Relaxed structures from a DFT study of an O vacancy near the interface of amorphous SiO2 on amorphous InGaZnO4 (model 2)

They can include metastable forms and reference structures, such as a clean host or a free molecule. Learned potentials proposed many of the starting structures, and made any amorphous part.

A reaction's end (Ga20H2In20O149Si35Zn20), relaxed in HSE06:
246
Lattice="11 0 0 0 11 0 0 0 26.7144" pbc="T T T"
O 1.315 6.946 0.002
O 3.466 9.008 0.118
In 10.981 9.043 0.085
Zn 8.856 1.003 0.179
O 6.853 1.301 0.254
Zn 10.477 3.354 0.453
O 7.124 3.832 0.56
O 6.652 6.845 0.7
O 6.869 9.402 0.943
O 9.708 10.498 0.997
Ga 2.503 10.513 1.077
Zn 2.731 7.562 1.279
O 9.889 7.773 1.347
Zn 5.963 0.061 1.4
O 9.355 2.293 1.648
Zn 2.058 2.697 1.566
Zn 0.013 6.19 1.612
O 0.655 4.19 1.772
O 3.985 6.207 1.803
O 1.446 9.144 1.796
O 4.118 10.951 1.839
O 1.514 0.898 2.01
O 8.976 5.341 1.991
In 8.606 9.147 2.279
Zn 10.443 0.778 2.425
H 5.448 2.569 2.628
In 7.964 3.485 2.629
In 5.798 6.65 2.6
O 1.409 6.757 2.959
O 2.701 3.368 3.251
In 2.926 5.416 3.432
O 7.461 7.714 3.438
O 6.28 10.59 3.487
Ga 1.515 8.517 3.627
Ga 4.463 10.291 3.56
O 8.953 10.753 3.593
H 7.336 2.118 3.678
O 6.866 5.118 3.67
O 3.447 8.767 3.73
Zn 4.425 2.52 3.814
In 0.339 3.685 3.804
Ga 8.682 6.051 3.753
Zn 1.836 0.762 4.018
O 0.164 1.698 4.191
O 9.371 4.147 4.349
O 3.714 0.693 4.502
Ga 7.446 0.671 4.509
O 4.537 6.377 4.462
O 0.884 10.007 4.572
O 9.889 6.973 4.714
Zn 10.171 0.134 5.147
Zn 6.968 8.579 5.159
O 1.523 4.789 5.251
Ga 5.812 5.159 5.305
O 4.488 3.796 5.395
O 1.774 7.818 5.543
Ga 3.727 7.854 5.466
O 8.723 1.336 5.734
O 5.114 9.129 5.812
O 6.209 1.025 6.196
Ga 2.802 3.744 6.214
In 0.213 6.402 6.174
O 6.648 6.73 6.185
O 8.247 9.615 6.15
In 9.137 3.278 6.353
O 7.091 4.216 6.375
Ga 1.147 9.509 6.443
In 4.265 0.281 6.518
O 2.554 1.927 6.522
O 0.115 0.03 6.903
O 3.936 6.878 7.059
O 9.567 5.271 7.181
O 2.783 9.902 7.213
Zn 7.902 0.412 7.335
Zn 6.289 2.703 7.327
Ga 7.767 5.785 7.336
O 10.959 3.044 7.412
Ga 0.976 1.528 7.462
Zn 5.591 7.838 7.461
O 10.895 8.404 7.474
Ga 9.064 8.855 7.58
O 2.919 4.267 7.949
O 8.118 2.312 8.146
O 1.058 6.16 8.22
O 8.253 7.399 8.338
Ga 2.979 6.1 8.397
O 4.468 0.651 8.604
Zn 10.979 4.554 8.649
O 8.408 10.133 8.807
Zn 3.349 2.586 8.871
O 5.436 3.108 9
O 5.471 8.808 9.036
O 7.206 5.268 9.076
O 1.696 1.484 9.156
Ga 0.652 7.871 9.25
In 3.59 9.748 9.152
O 2.574 7.807 9.565
Ga 8.628 2.74 9.838
O 4.22 5.863 9.816
Ga 8.717 6.215 9.828
Ga 5.656 4.697 9.921
O 0.5 9.613 10.074
Zn 9.834 10.602 10.063
O 9.97 1.538 10.219
O 9.507 4.424 10.171
O 10.317 7.127 10.262
In 7.043 8.997 10.321
In 5.303 1.393 10.416
Ga 0.699 2.013 10.571
O 3.754 2.712 10.854
O 1.057 3.813 10.914
O 7.369 2.188 11.113
O 3.494 10.582 11.052
Ga 3.713 7.111 11.165
O 7.871 7.164 11.184
O 6.105 10.681 11.304
O 8.717 9.765 11.552
Ga 2.755 3.921 11.7
O 5.938 4.785 11.751
In 1.586 10.128 11.753
Zn 10.585 4.698 11.939
O 5.31 7.909 11.89
O 0.935 1.111 12.141
O 3.013 5.693 12.255
In 9.654 7.974 12.26
O 2.714 8.278 12.298
In 7.633 0.434 12.449
Zn 6.917 3.419 12.684
In 4.398 9.675 12.749
In 6.687 6.45 12.779
O 10.772 6.334 12.856
Zn 1.461 7.069 13.188
O 0.315 9.074 13.306
O 6.204 1.85 13.502
O 2.623 3.433 13.47
O 10.341 3.463 13.627
O 8.076 4.734 13.581
O 8.159 7.592 13.844
O 2.45 10.491 13.809
O 8.96 0.668 13.893
In 0.963 2.131 13.908
O 5.595 10.49 14.18
In 3.48 5.103 14.28
O 5.285 6.239 14.426
Si 1.146 9.862 14.491
Si 9.176 4.082 14.6
Si 5.622 0.996 14.759
O 0.172 0.065 15.015
O 2.18 6.516 15.079
O 4.173 1.551 15.235
Si 9.536 10.946 15.177
Si 8.167 8.089 15.38
O 9.021 9.444 15.39
O 8.326 2.996 15.455
O 1.651 2.466 15.748
Si 5.306 7.246 15.73
O 4.032 8.24 15.653
O 9.864 4.988 15.777
O 6.601 8.166 15.815
O 1.448 8.92 15.762
O 6.603 1.129 16.052
Si 3.178 2.418 16.14
Si 2.524 7.769 16.062
O 3.883 3.991 16.162
O 9.187 0.746 16.526
Si 7.992 1.823 16.504
O 8.81 7.172 16.522
O 5.102 6.221 16.968
Si 9.4 5.801 17.099
Si 4.667 4.74 17.429
O 2.533 7.476 17.634
O 3.184 1.939 17.67
O 5.943 3.89 17.828
O 7.963 2.377 18.016
O 8.285 5.011 17.964
O 10.57 6.179 18.148
O 0.761 0.754 18.399
Si 7.402 3.789 18.525
O 3.658 4.8 18.659
Si 2.03 1.742 18.775
Si 2.586 7.876 19.198
O 9.88 9.745 19.24
O 1.401 3.149 19.255
O 2.989 9.416 19.434
Si 10.863 0.024 19.548
Si 10.86 6.523 19.708
O 1.154 7.475 19.802
O 2.902 1.044 19.95
O 3.673 7.009 20.003
O 7.314 3.789 20.128
Si 3.783 5.416 20.157
O 9.917 1.103 20.322
O 9.706 7.408 20.432
O 0.091 5.106 20.475
Si 2.566 10.568 20.5
Si 1.232 3.965 20.64
Si 9.301 8.966 20.586
O 0.969 10.485 20.614
O 5.206 5.149 20.789
O 2.609 4.734 21.017
O 7.713 9.007 20.952
Si 6.479 4.386 21.379
Si 9.371 0.565 21.758
O 0.956 2.857 21.78
O 9.823 9.964 21.81
O 7.754 0.487 21.868
O 3.222 10.419 21.934
O 7.359 5.466 22.154
Si 7.257 9.956 22.217
O 5.938 3.202 22.327
O 5.672 9.779 22.324
O 9.988 1.513 22.902
Si 4.413 10.522 22.993
Si 0.411 2.247 23.159
O 4.896 1.015 23.346
O 9.605 4.977 23.346
Si 8.233 5.848 23.449
O 8.794 7.369 23.354
Si 5.321 2.531 23.639
O 7.875 9.701 23.706
O 1.328 1.178 23.978
O 3.939 3.245 24.164
O 0.409 3.449 24.225
O 0.913 5.967 24.334
O 3.855 9.821 24.323
Si 8.865 8.608 24.391
Si 10.726 4.874 24.474
O 6.41 2.67 24.837
O 7.459 5.552 24.803
O 3.186 7.282 24.859
O 10.305 9.087 24.862
Si 2.055 6.277 25.437
Si 3.982 8.612 25.371
O 5.569 8.32 25.478
Si 1.117 1.187 25.598
Si 3.417 3.412 25.676
O 8.143 8.096 25.778
O 2.772 4.867 25.887
O 10.105 4.89 25.993
O 10.665 1.694 26.085
O 2.259 2.323 26.2
O 1.492 10.745 26.213
Si 6.257 2.74 26.456
Si 6.739 8.226 26.559
O 4.649 3.044 26.686
In 8.188 5.602 26.703
